Relaxed structures from a DFT study of these cases:
- an O vacancy with 2 N in place of 2 O beside it near the interface of amorphous HfO2 on amorphous In3GaZn2O8
- an O vacancy near the interface of amorphous HfO2 on amorphous In3GaZn2O8

They can include metastable forms and reference structures, such as a clean host or a free molecule. Learned potentials proposed many of the starting structures, and made any amorphous part.

A periodic cell (Ga10Hf40In30N2O157Zn20, charge +4), relaxed in r2SCAN:
259
Lattice="11 0 0 0 11 0 0 0 26.6804" pbc="T T T"
O 7.901 0.933 0.014
O 4.368 5.747 0.347
In 1.713 9.252 0.276
O 5.062 0.028 0.539
Ga 0.832 4.093 0.746
O 3.466 8.264 0.733
O 10.493 5.4 0.92
In 9.632 1.838 0.954
Zn 4.99 1.901 1.079
O 0.37 7.8 1.149
O 7.002 5.333 1.417
Zn 6.905 7.417 1.46
O 7.415 9.621 1.488
O 8.835 7.348 1.605
In 9.636 9.392 1.788
O 0.561 2.626 1.921
O 0.694 10.229 1.917
In 1.863 0.97 1.996
O 1.927 5.066 1.989
In 4.813 9.514 1.965
Zn 7.167 0.454 2.092
In 3.641 6.516 2.114
In 8.871 5.257 2.349
O 3.544 2.178 2.433
Zn 5.895 4.14 2.403
Ga 0.717 6.463 2.426
O 9.176 0.4 2.465
O 6.402 2.286 2.486
O 9.114 3.196 2.783
O 5.378 7.626 2.767
O 3.117 10.43 2.959
Zn 3.006 3.82 3.305
O 2.099 7.351 3.313
O 4.595 5.026 3.47
O 5.798 10.745 3.485
O 10.48 5.921 3.678
In 1.518 9.263 3.717
Zn 4.243 0.876 3.827
Zn 7.696 2.403 3.945
O 10.242 9.103 3.891
In 10.976 3.391 3.979
O 0.664 1.284 4.248
O 7.861 5.642 4.247
In 9.917 0.138 4.504
In 5.749 6.587 4.656
In 9.216 7.399 4.672
O 1.831 3.958 4.804
O 7.982 0.709 4.963
O 7.252 8.094 4.95
In 6.622 9.972 5.297
O 3.485 1.392 5.477
O 7.039 3.114 5.681
O 9.776 3.64 5.657
O 3.831 6.941 5.681
Ga 8.106 4.654 5.829
O 1.844 9.375 5.77
In 1.516 1.183 6.204
In 2.601 5.296 6.194
O 4.724 9.769 6.31
O 6.263 5.478 6.374
O 10.629 0.081 6.52
O 9.917 7.962 6.542
Ga 3.347 8.512 6.505
Zn 5.508 3.625 6.837
Ga 4.249 0.469 6.883
In 7.641 1.455 6.961
Zn 0.303 9.222 6.971
O 7.389 10.402 7.226
O 5.557 1.645 7.414
O 8.802 5.357 7.409
O 3.839 4.243 7.471
O 1.037 5.523 7.509
In 10.544 3.986 7.675
O 2.736 0.375 7.921
O 0.838 2.277 7.919
Ga 9.158 7.082 7.92
O 9.048 2.342 8.13
Zn 6.394 6.092 8.174
O 2.824 8.131 8.244
In 10.306 0.624 8.572
O 7.554 7.569 8.747
O 6.333 4.127 8.8
O 0.479 9.807 8.869
Zn 1.453 6.755 8.978
In 7.026 9.654 9.099
Zn 2.166 1.945 9.303
O 10.422 7.056 9.273
Zn 5.42 1.336 9.409
In 4.331 4.496 9.539
In 2.624 9.813 9.501
O 4.991 10.422 9.601
O 9.024 10.104 9.75
O 7.263 1.341 9.803
O 9.98 4.269 9.759
O 5.29 6.472 9.816
O 3.994 2.474 9.886
In 7.97 3.43 9.854
O 2.674 5.675 10.196
Ga 10.486 8.843 10.243
O 10.419 1.246 10.547
O 2.309 0.49 10.711
O 1.36 8.033 10.668
Ga 9.813 5.936 10.782
In 7 7.071 11.043
O 1.655 2.949 11.114
In 3.765 7.234 11.077
O 6.643 9.114 11.18
In 8.516 0.627 11.3
O 8.013 5.291 11.253
O 9.163 7.714 11.3
In 10.598 3.088 11.574
O 3.533 9.198 11.574
Ga 5.151 10.155 11.572
Zn 0.784 0.407 11.84
In 3.597 1.946 11.932
O 8.51 2.771 11.912
O 4.047 4.081 12.09
In 2.039 4.811 12.059
O 10.843 9.7 12.063
O 5.457 0.914 12.246
N 10.907 5.241 12.165
O 5.349 6.767 12.535
In 1.338 8.332 12.774
O 10.818 1.499 13.125
Zn 8.163 4.342 13.109
In 9.135 8.778 13.108
O 8.148 10.714 13.099
O 2.58 6.61 13.2
Ga 4.979 5.104 13.271
O 2.577 0.95 13.495
O 5.191 9.885 13.665
O 6.41 4.154 13.87
O 10.693 7.493 13.863
O 1.309 3.887 13.975
O 7.65 7.702 14
Zn 5.798 8.074 13.957
Hf 6.333 0.458 14.25
Hf 0.036 5.553 14.274
Zn 3.354 10.338 14.311
Zn 9.724 0.663 14.567
Hf 1.207 1.99 14.661
O 2.198 8.765 14.682
N 9.152 5 14.817
O 4.202 5.252 14.982
O 5.125 1.907 15.116
Hf 3.088 6.978 15.337
O 8.049 0.518 15.411
Zn 7.973 6.516 15.433
O 0.43 10.94 15.366
O 10.37 2.413 15.504
O 4.852 7.957 15.653
Hf 5.672 3.886 15.815
O 1.301 6.066 15.87
O 2.418 2.283 16.23
O 5.852 10.745 16.182
O 3.084 10.668 16.263
O 7.357 2.816 16.448
Hf 9.18 3.698 16.486
O 6.656 5.503 16.468
Hf 1.32 9.743 16.653
Hf 4.288 1.133 16.885
O 7.662 7.887 16.977
Hf 5.812 8.9 17.182
Hf 7.739 0.88 17.341
O 2.551 7.812 17.324
O 10.777 8.194 17.338
O 4.489 3.41 17.383
O 0.168 4.187 17.49
O 9.458 10.696 17.674
Hf 2.06 3.313 17.888
Hf 0.89 6.531 17.856
O 8.753 4.876 18.05
O 9.236 2.145 18.168
O 5.904 1.255 18.326
Hf 9.034 8.78 18.314
Hf 7.05 6.046 18.392
O 1.262 10.689 18.448
O 5.345 7.397 18.474
O 4.498 9.899 18.498
O 7.212 9.994 18.492
O 3.324 1.817 18.684
O 2.249 5.148 18.788
O 0.859 2.195 19.081
Hf 10.483 0.581 19.217
O 6.029 4.738 19.332
Hf 10.128 3.741 19.403
Hf 3.654 8.162 19.427
Hf 5.199 2.965 19.472
O 10.732 5.879 19.53
O 8.348 7.223 19.51
O 1.522 7.677 19.706
O 10.051 9.456 19.955
Hf 5.901 10.706 20.037
Hf 2.486 0.664 20.129
O 6.811 2.38 20.498
O 8.682 4.519 20.614
O 4.502 1.026 20.743
O 9.813 1.988 20.658
Hf 1.563 5.748 20.73
O 3.638 6.583 20.714
O 2.693 9.699 20.735
O 5.067 9.048 20.912
O 0.602 0.193 21
O 0.477 3.996 21.055
Hf 9.309 6.341 21.141
O 4.271 3.688 21.153
Hf 0.685 9.07 21.203
O 7.356 10.632 21.356
O 2.275 1.925 21.735
Hf 7.532 3.454 21.948
O 0.13 6.979 21.886
Hf 0.278 2.131 22.099
O 8.054 7.601 22.105
Hf 4.427 5.482 22.261
O 6.437 5.172 22.372
O 2.276 5.614 22.602
Hf 3.902 9.126 22.622
Hf 4.142 2.144 22.67
Hf 8.206 9.517 22.667
O 1.963 8.563 22.834
O 10.223 9.407 22.788
O 8.883 5.325 23.034
O 4.187 0.028 23.128
O 6.211 2.349 23.231
O 8.918 2.584 23.258
O 4.816 7.363 23.288
O 0.591 0.67 23.729
O 4.059 4.036 23.652
O 0.443 3.248 23.818
Hf 7.274 6.56 23.788
Hf 1.364 6.873 23.864
O 7.264 8.627 24.266
O 8.602 10.902 24.275
Hf 9.734 4.198 24.54
O 3.211 1.829 24.573
Hf 7.513 1.7 24.665
Hf 10.509 10.244 24.698
O 6.128 0.183 24.931
O 10.94 5.899 24.913
O 3.752 9.189 24.867
O 5.767 5.788 24.995
O 2.815 6.305 25.091
Hf 4.12 0.114 25.275
Hf 1.175 1.895 25.274
O 0.581 8.494 25.254
O 8.052 3.482 25.49
O 8.423 6.227 25.468
Hf 3.858 4.318 25.618
Hf 4.504 7.376 25.598
Hf 7.288 9.864 26.038
O 10.833 0.565 26.209
O 10.602 3.127 26.203
O 9.285 9.134 26.223
O 2.174 3.5 26.303
Zn 6.782 4.688 26.293
O 5.305 3.163 26.37
Hf 10.032 7.099 26.351
O 2.379 0.303 26.523
O 6.052 8.295 26.579

A periodic cell (Ga10Hf40In30N2O157Zn20, charge +4), relaxed in r2SCAN:
259
Lattice="11 0 0 0 11 0 0 0 26.6804" pbc="T T T"
O 7.896 0.919 0.027
In 1.715 9.242 0.288
O 4.364 5.725 0.35
O 5.062 0.006 0.549
O 3.465 8.246 0.744
Ga 0.833 4.075 0.751
O 10.498 5.387 0.924
In 9.632 1.821 0.958
Zn 4.988 1.883 1.077
O 0.373 7.785 1.155
O 6.994 5.314 1.425
Zn 6.908 7.404 1.466
O 7.424 9.601 1.496
O 8.839 7.333 1.621
In 9.649 9.376 1.8
O 0.555 2.612 1.924
O 0.712 10.201 1.945
In 1.856 0.952 2.032
O 1.925 5.036 2.012
In 4.814 9.493 1.977
Zn 7.174 0.432 2.1
In 3.645 6.49 2.118
In 8.869 5.242 2.344
O 3.542 2.163 2.433
Zn 5.897 4.118 2.421
Ga 0.72 6.447 2.428
O 9.188 0.383 2.475
O 6.387 2.258 2.504
O 9.106 3.181 2.779
O 5.379 7.604 2.778
O 3.128 10.412 2.99
Zn 3.004 3.795 3.328
O 2.109 7.32 3.323
O 4.59 5.003 3.485
O 5.816 10.716 3.499
O 10.491 5.887 3.683
Zn 4.278 0.873 3.813
In 1.551 9.231 3.763
Zn 7.705 2.371 3.945
O 10.266 9.086 3.906
In 10.967 3.402 3.968
O 0.679 1.286 4.237
O 7.867 5.631 4.239
In 9.944 0.126 4.514
In 5.755 6.57 4.663
In 9.226 7.381 4.672
O 1.835 3.882 4.852
O 8.006 0.685 4.974
O 7.259 8.073 4.965
In 6.639 9.953 5.316
O 3.518 1.397 5.46
O 7.046 3.088 5.673
O 9.778 3.635 5.657
O 3.857 6.903 5.739
Ga 8.103 4.638 5.818
O 1.876 9.249 5.824
In 1.539 1.319 6.188
In 2.609 5.264 6.21
O 4.738 9.749 6.339
O 6.273 5.44 6.365
O 10.691 0.108 6.523
O 9.915 7.989 6.534
Ga 3.393 8.465 6.584
Zn 5.509 3.593 6.825
Ga 4.253 0.461 6.869
In 7.654 1.445 6.968
Zn 0.309 9.24 6.968
O 7.411 10.392 7.238
O 5.569 1.622 7.417
O 8.795 5.38 7.39
O 3.838 4.191 7.476
O 1.026 5.546 7.489
In 10.527 4.009 7.677
O 2.729 0.422 7.888
O 0.845 2.33 7.925
Ga 9.152 7.111 7.906
O 9.059 2.336 8.133
Zn 6.474 6.051 8.16
O 2.951 8.115 8.385
In 10.334 0.632 8.575
O 7.56 7.581 8.738
O 6.36 4.085 8.785
O 0.507 9.794 8.88
Zn 1.408 6.729 8.987
In 7.039 9.656 9.112
Zn 2.161 2.018 9.317
O 10.406 7.063 9.264
Zn 5.43 1.332 9.413
In 4.37 4.471 9.535
In 2.633 9.92 9.461
O 4.966 10.425 9.6
O 7.273 1.31 9.82
O 9.971 4.276 9.761
O 5.354 6.424 9.768
O 9.049 10.103 9.755
O 4.006 2.468 9.902
In 7.98 3.402 9.865
O 2.701 5.661 10.152
Ga 10.497 8.836 10.258
O 10.436 1.261 10.549
O 2.294 0.541 10.712
In 3.77 7.358 10.723
O 1.331 7.944 10.699
Ga 9.791 5.944 10.775
O 1.651 2.991 11.117
In 6.977 7.066 11.114
O 6.597 9.103 11.161
In 8.546 0.621 11.312
O 7.999 5.29 11.255
O 9.151 7.719 11.298
O 3.486 9.204 11.547
In 10.606 3.099 11.598
Ga 5.118 10.161 11.578
Zn 0.789 0.406 11.86
O 8.518 2.772 11.922
In 3.586 1.963 11.951
In 2.05 4.861 12.03
O 4.031 4.083 12.098
O 10.86 9.692 12.058
O 5.44 0.917 12.248
N 10.9 5.263 12.153
O 5.187 6.811 12.464
In 1.355 8.323 12.784
O 10.792 1.481 13.131
Zn 8.178 4.36 13.115
In 9.121 8.764 13.115
O 8.13 10.686 13.091
Ga 4.951 5.149 13.248
O 2.339 6.513 13.392
O 2.548 0.942 13.49
O 5.159 9.883 13.65
O 6.405 4.223 13.841
O 10.665 7.534 13.9
O 7.58 7.62 13.876
Zn 5.728 8.055 13.921
O 1.269 3.863 13.954
Hf 6.319 0.445 14.244
Hf 0.094 5.592 14.27
Zn 3.338 10.345 14.334
Zn 9.713 0.64 14.589
Hf 1.186 1.988 14.668
O 2.203 8.767 14.703
N 9.187 5.015 14.81
O 4.203 5.262 14.98
O 5.124 1.916 15.087
O 8.032 0.474 15.412
Zn 7.953 6.521 15.385
Hf 3.058 6.959 15.374
O 0.42 10.93 15.371
O 10.346 2.387 15.516
O 4.837 7.955 15.645
Hf 5.677 3.891 15.784
O 1.288 6.03 15.94
O 2.409 2.311 16.225
O 5.814 10.745 16.168
O 3.063 10.697 16.278
O 7.368 2.808 16.409
Hf 9.183 3.713 16.474
O 6.67 5.497 16.453
Hf 1.314 9.742 16.661
Hf 4.286 1.16 16.873
O 7.654 7.897 16.944
Hf 5.796 8.899 17.169
Hf 7.736 0.885 17.339
O 2.535 7.823 17.349
O 10.763 8.194 17.346
O 4.518 3.399 17.364
O 0.136 4.153 17.51
O 9.451 10.693 17.674
Hf 2.025 3.311 17.897
Hf 0.869 6.545 17.891
O 8.733 4.858 18.061
O 9.213 2.136 18.183
O 5.899 1.254 18.319
Hf 9.015 8.78 18.308
Hf 7.04 6.041 18.38
O 5.335 7.392 18.461
O 4.491 9.888 18.504
O 7.199 9.993 18.481
O 1.25 10.681 18.459
O 3.315 1.827 18.681
O 2.23 5.136 18.801
O 0.846 2.177 19.094
Hf 10.466 0.568 19.23
O 6.018 4.741 19.331
Hf 10.101 3.724 19.412
Hf 3.648 8.154 19.431
Hf 5.193 2.965 19.466
O 10.713 5.869 19.543
O 8.334 7.218 19.501
O 1.51 7.666 19.723
O 10.039 9.447 19.955
Hf 5.89 10.695 20.032
Hf 2.476 0.658 20.122
O 6.8 2.377 20.499
O 8.667 4.513 20.627
O 4.492 1.016 20.738
O 9.798 1.974 20.672
Hf 1.549 5.732 20.744
O 3.629 6.572 20.716
O 2.684 9.692 20.737
O 5.059 9.037 20.914
O 0.593 0.182 21.008
O 0.464 3.982 21.062
Hf 9.294 6.336 21.145
O 4.265 3.679 21.153
Hf 0.676 9.063 21.209
O 7.346 10.618 21.354
O 2.268 1.913 21.736
O 0.118 6.966 21.895
Hf 7.522 3.442 21.957
Hf 0.272 2.118 22.105
O 8.039 7.595 22.108
Hf 4.421 5.471 22.261
O 6.431 5.161 22.38
O 2.271 5.603 22.61
Hf 3.895 9.116 22.624
Hf 4.135 2.131 22.669
Hf 8.195 9.511 22.673
O 1.955 8.553 22.837
O 10.211 9.396 22.794
O 8.877 5.32 23.045
O 4.184 0.016 23.132
O 6.204 2.333 23.237
O 8.909 2.575 23.268
O 4.808 7.352 23.293
O 0.585 0.656 23.738
O 4.054 4.022 23.651
O 0.438 3.233 23.825
Hf 7.27 6.55 23.796
Hf 1.359 6.865 23.872
O 7.259 8.617 24.274
O 8.596 10.892 24.284
Hf 9.73 4.184 24.545
O 3.206 1.815 24.576
Hf 7.504 1.69 24.676
Hf 10.503 10.23 24.706
O 6.124 0.17 24.942
O 10.935 5.887 24.918
O 3.747 9.177 24.874
O 5.762 5.775 25
O 2.81 6.293 25.098
Hf 4.115 0.101 25.281
Hf 1.173 1.877 25.283
O 0.579 8.482 25.262
O 8.05 3.471 25.501
O 8.417 6.22 25.481
Hf 3.857 4.3 25.617
Hf 4.499 7.363 25.603
Hf 7.285 9.85 26.048
O 10.833 0.544 26.221
O 10.6 3.111 26.207
O 9.283 9.12 26.232
O 2.171 3.489 26.305
Zn 6.775 4.675 26.3
O 5.304 3.14 26.365
Hf 10.032 7.087 26.356
O 2.379 0.292 26.534
O 6.049 8.279 26.589

A periodic cell (Ga10Hf40In30N2O157Zn20, charge +2), relaxed in r2SCAN:
259
Lattice="11 0 0 0 11 0 0 0 26.6804" pbc="T T T"
O 4.374 5.724 0.347
In 1.734 9.228 0.272
O 5.096 10.974 0.496
Ga 0.825 4.07 0.728
O 3.49 8.245 0.737
In 9.618 1.82 0.941
O 10.5 5.378 0.905
Zn 5.101 1.838 1.075
O 0.408 7.766 1.125
O 7.013 5.261 1.411
Zn 6.902 7.344 1.41
O 7.42 9.671 1.481
O 8.848 7.331 1.559
In 9.611 9.382 1.792
O 0.572 2.599 1.89
O 0.701 10.199 1.897
In 1.877 0.946 1.978
O 1.942 5.042 1.962
In 4.885 9.498 1.97
In 3.661 6.499 2.119
In 8.885 5.261 2.342
Zn 7.232 0.4 2.353
O 3.578 2.143 2.382
Ga 0.739 6.441 2.406
O 9.239 0.403 2.475
O 6.422 2.26 2.522
Zn 5.912 4.112 2.462
O 9.14 3.196 2.757
O 5.406 7.595 2.756
O 3.142 10.405 2.921
Zn 3.031 3.777 3.249
O 2.116 7.318 3.316
O 4.591 5.02 3.485
O 5.793 10.687 3.575
O 10.51 5.917 3.666
In 1.547 9.242 3.688
Zn 4.262 0.864 3.805
O 10.268 9.095 3.891
Zn 7.748 2.469 3.973
In 10.987 3.392 3.965
O 0.71 1.281 4.224
O 7.895 5.66 4.229
In 9.961 0.143 4.506
In 5.787 6.619 4.656
In 9.255 7.389 4.682
O 1.868 3.907 4.758
O 8.021 0.722 4.948
O 7.304 8.125 4.92
In 6.676 9.977 5.372
O 3.549 1.399 5.462
O 9.777 3.668 5.625
O 7.05 3.147 5.678
O 3.856 6.974 5.69
O 1.873 9.369 5.739
Ga 8.095 4.693 5.847
In 2.638 5.282 6.106
In 1.579 1.214 6.173
O 6.332 5.556 6.356
O 4.784 9.754 6.398
O 10.682 0.117 6.513
Ga 3.362 8.535 6.522
O 9.934 7.976 6.561
Ga 4.316 0.494 6.883
Zn 5.509 3.664 6.912
Zn 0.33 9.251 6.938
In 7.678 1.512 6.951
O 7.526 10.435 7.249
O 0.987 5.544 7.311
O 5.613 1.653 7.427
O 8.847 5.362 7.446
O 3.812 4.335 7.496
In 10.568 4 7.643
O 2.772 0.372 7.848
O 0.878 2.315 7.876
Ga 9.233 7.072 7.952
O 9.102 2.391 8.118
Zn 6.355 6.158 8.136
O 2.761 8.188 8.264
In 10.375 0.7 8.562
Zn 1.507 6.694 8.737
O 6.332 4.235 8.845
O 7.612 7.589 8.775
O 0.466 9.803 8.834
In 7.071 9.688 9.106
Zn 2.155 2.09 9.301
O 10.559 7.131 9.312
Zn 5.469 1.467 9.434
In 2.654 9.952 9.443
In 4.267 4.594 9.553
O 5.169 10.511 9.594
O 5.192 6.572 9.744
O 3.993 2.56 9.842
In 8.032 3.547 9.84
O 10.068 4.332 9.815
O 7.302 1.534 9.853
O 8.996 10.181 9.851
O 2.544 5.885 10.22
Ga 10.368 8.901 10.16
O 2.312 0.595 10.637
O 10.489 1.238 10.557
Ga 9.812 5.976 10.812
In 6.909 7.001 10.932
O 1.681 3.092 11.13
In 3.726 7.297 11.183
In 8.553 0.839 11.319
O 8.013 5.329 11.262
O 9.193 7.762 11.29
O 6.664 9.048 11.282
O 3.554 9.278 11.346
O 0.657 9.218 11.476
Ga 5.168 10.218 11.53
In 10.698 3.053 11.678
Zn 0.814 0.188 11.79
In 3.475 1.991 11.887
O 8.629 2.887 11.97
O 4.028 4.179 11.991
In 2.023 4.928 12.134
N 10.936 5.381 12.197
O 5.328 0.978 12.252
O 5.323 6.737 12.487
In 8.439 8.892 12.855
O 7.812 10.889 12.958
O 2.593 6.846 13.128
O 10.782 1.176 13.157
Zn 8.202 4.374 13.207
Ga 5.029 5.065 13.206
In 0.708 8.159 13.252
O 10.911 6.189 13.433
O 2.539 0.879 13.47
O 5.127 9.9 13.641
O 1.392 3.706 13.888
O 6.369 4.053 13.871
Zn 5.657 8.056 13.933
O 7.443 7.539 13.958
O 10.084 9.195 14.024
Hf 6.25 0.535 14.206
Zn 3.277 10.28 14.26
Zn 9.763 0.042 14.558
Hf 1.114 1.751 14.674
O 2.023 8.788 14.797
N 9.036 4.941 14.939
O 4.126 5.261 14.878
Hf 0.105 4.766 15.009
O 4.973 1.899 15.115
Hf 3.059 7.015 15.242
O 8.101 0.663 15.333
Zn 8.01 6.507 15.429
O 10.497 2.794 15.463
O 0.448 0.07 15.676
O 4.776 7.985 15.652
Hf 5.502 3.898 15.793
O 1.336 6.178 15.856
O 2.39 2.238 16.208
O 5.914 10.748 16.179
O 3.123 10.6 16.263
O 7.064 2.702 16.51
Hf 8.842 3.552 16.471
O 6.572 5.42 16.48
Hf 1.356 9.696 16.753
Hf 4.239 1.104 16.885
O 7.622 7.849 16.968
Hf 5.774 8.873 17.187
Hf 7.653 0.753 17.281
O 0.266 4.434 17.269
O 4.359 3.439 17.412
O 2.569 7.829 17.392
O 10.786 8.177 17.371
O 9.403 10.638 17.668
Hf 2.099 3.31 17.843
Hf 0.915 6.518 17.887
O 8.709 4.768 18.022
O 9.183 2.095 18.066
O 5.838 1.2 18.348
Hf 9.017 8.722 18.311
Hf 6.998 6 18.366
O 5.329 7.364 18.472
O 4.478 9.862 18.508
O 7.172 9.935 18.495
O 1.283 10.676 18.523
O 3.268 1.787 18.702
O 2.247 5.122 18.826
O 0.747 2.262 18.914
Hf 10.461 0.583 19.16
Hf 10.089 3.727 19.334
O 5.99 4.712 19.34
Hf 3.632 8.126 19.436
Hf 5.172 2.936 19.482
O 10.711 5.831 19.51
O 8.327 7.153 19.482
O 1.502 7.643 19.738
O 10.028 9.41 19.947
Hf 5.882 10.683 20.044
Hf 2.477 0.622 20.167
O 6.793 2.362 20.482
O 9.792 1.971 20.573
O 8.679 4.472 20.594
Hf 1.538 5.701 20.747
O 3.627 6.557 20.729
O 4.482 1.003 20.757
O 2.676 9.669 20.755
O 5.052 9.026 20.919
O 0.56 0.195 20.975
O 0.441 3.955 21.031
Hf 9.29 6.301 21.135
O 4.253 3.662 21.161
Hf 0.653 9.045 21.205
O 7.346 10.609 21.349
O 2.237 1.911 21.733
Hf 7.507 3.436 21.935
O 0.107 6.943 21.876
Hf 0.214 2.11 22.086
O 8.043 7.575 22.085
Hf 4.42 5.464 22.274
O 6.428 5.16 22.36
O 2.258 5.58 22.61
Hf 3.886 9.096 22.631
Hf 4.123 2.126 22.675
Hf 8.198 9.489 22.661
O 1.946 8.531 22.831
O 10.221 9.368 22.78
O 8.875 5.307 23.009
O 4.162 0.002 23.119
O 6.197 2.326 23.198
O 8.951 2.555 23.183
O 4.807 7.339 23.289
O 0.571 0.652 23.708
O 4.054 4.017 23.66
O 0.442 3.232 23.797
Hf 7.271 6.552 23.797
Hf 1.362 6.851 23.879
O 8.619 10.887 24.224
O 7.266 8.614 24.258
Hf 9.738 4.191 24.516
Hf 7.534 1.665 24.624
O 3.2 1.804 24.562
Hf 10.501 10.223 24.699
O 6.13 0.172 24.895
O 10.936 5.878 24.91
O 3.747 9.166 24.864
O 5.769 5.768 24.995
O 2.811 6.291 25.095
O 0.58 8.476 25.248
Hf 4.122 0.093 25.268
Hf 1.166 1.874 25.253
O 8.023 3.495 25.378
O 8.431 6.221 25.448
Hf 3.86 4.296 25.629
Hf 4.512 7.359 25.613
Hf 7.274 9.895 26.089
O 10.846 0.543 26.192
O 10.579 3.108 26.176
O 9.278 9.135 26.212
O 2.158 3.486 26.273
Zn 6.768 4.629 26.293
O 5.295 3.125 26.359
Hf 10.027 7.097 26.36
O 2.388 0.28 26.507
O 7.941 0.965 26.591
O 6.059 8.274 26.568
